Relaxed surfaces of Si3S3AgCu2P3 (P31m)

Miller indices refer to the conventional cell with roughly a = 6.4 Å, c = 6.3 Å. A slab's termination, or an adsorbate's site, needn't be the most stable one. Unless it was free, the lattice is the bulk crystal's, which may come from another functional.

A (11-20) slab (4 Ag, 8 Cu, 12 P, 12 S and 12 Si atoms), relaxed in r2SCAN with the first 18 atoms held:
48
Lattice="6.3094 0 0 0 11.0409 0 0 0 27.1489" pbc="T T F"
Ag 3.142 0 11.47
P 5.502 0 11.47
Cu 3.088 3.68 11.47
P 5.3 3.68 11.47
Cu 3.088 7.361 11.47
P 5.3 7.361 11.47
S 2.08 3.552 13.521
S 2.08 7.489 13.521
Si 6.305 0 13.636
Si 6.305 3.645 13.574
Si 6.305 7.396 13.574
S 2.08 0 13.743
Cu 3.088 1.84 14.657
P 5.3 1.84 14.657
Ag 3.142 5.52 14.657
P 5.502 5.52 14.657
Cu 3.088 9.201 14.657
P 5.3 9.201 14.657
S 2.127 10.972 6.933
Si 0.266 0.054 7.828
Si 0.618 7.29 7.901
P 5.509 9.157 8.223
P 5.357 1.8 8.291
Cu 3.244 9.45 8.284
P 5.331 5.832 8.354
Ag 2.999 6.733 8.404
Cu 3.236 1.109 8.535
S 2.082 2.004 10.236
Si 6.275 1.87 10.341
S 2.089 9.066 10.256
S 2.033 5.485 10.429
Si 6.214 5.533 10.375
Si 6.271 9.167 10.404
Si 6.106 5.509 16.73
Si 0.045 1.799 16.803
S 2.157 2.099 16.778
S 2.094 9.102 16.801
Si 6.282 9.286 16.811
S 1.901 5.411 17.176
Ag 3.401 0.084 17.45
Cu 3.105 7.26 17.444
P 5.277 7.322 17.787
P 5.425 3.679 17.904
P 5.708 0.029 18.021
Cu 3.266 3.362 18.412
Si 0.844 4.759 19.084
S 6.192 6.686 19.633
S 2.143 3.901 20.356

A (21-30) slab (5 Ag, 10 Cu, 15 P, 15 S and 15 Si atoms), relaxed in r2SCAN with the first 24 atoms held:
60
Lattice="6.3094 0 0 0 16.8653 0 0 0 24.7927" pbc="T T F"
Cu 3.088 4.819 10.638
P 5.3 4.819 10.638
S 2.08 15.922 10.589
Si 6.305 16.024 10.624
Ag 3.142 1.205 11.333
P 5.502 1.205 11.333
Si 6.305 12.456 11.373
S 2.08 12.476 11.479
S 2.08 8.946 11.932
Si 6.305 8.865 12.002
Cu 3.088 14.456 12.029
P 5.3 14.456 12.029
S 2.08 5.08 12.676
Si 6.305 5.182 12.711
Cu 3.088 10.842 12.724
P 5.3 10.842 12.724
Ag 3.142 7.228 13.42
P 5.502 7.228 13.42
Si 6.305 1.614 13.46
S 2.08 1.634 13.565
S 2.08 14.969 14.018
Cu 3.088 3.614 14.115
P 5.3 3.614 14.115
Si 6.305 14.888 14.088
S 2.054 0.316 6.881
S 2.098 13.694 7.522
Si 0.19 0.501 7.718
P 5.298 2.295 7.904
Cu 3.188 1.672 8.28
S 2.129 9.845 8.281
Si 0.245 13.715 8.333
Cu 3.038 15.669 8.444
Si 0.079 9.974 8.52
P 5.324 15.6 8.543
S 2.091 6.415 9.234
Ag 3.122 11.996 9.19
P 5.529 11.986 9.248
S 2.074 2.944 9.737
Si 0.115 6.522 9.693
Si 6.277 2.804 9.87
Cu 3.042 8.452 9.88
P 5.314 8.456 9.92
P 5.315 0.008 14.815
S 2.07 11.145 14.794
Si 6.225 11.258 14.833
Cu 3.03 16.855 14.95
Ag 3.357 13.201 15.165
Si 6.218 7.709 15.569
Cu 3.285 9.518 15.621
P 5.685 13.323 15.596
S 2.049 7.715 15.765
S 2.105 4.122 16.189
Si 6.261 4.179 16.164
P 5.398 9.695 16.234
Cu 3.288 5.977 16.27
Si 0.207 0.884 16.557
P 5.396 6.099 16.913
Ag 3.342 2.079 17.02
S 1.958 16.851 17.094
P 5.636 2.554 17.614
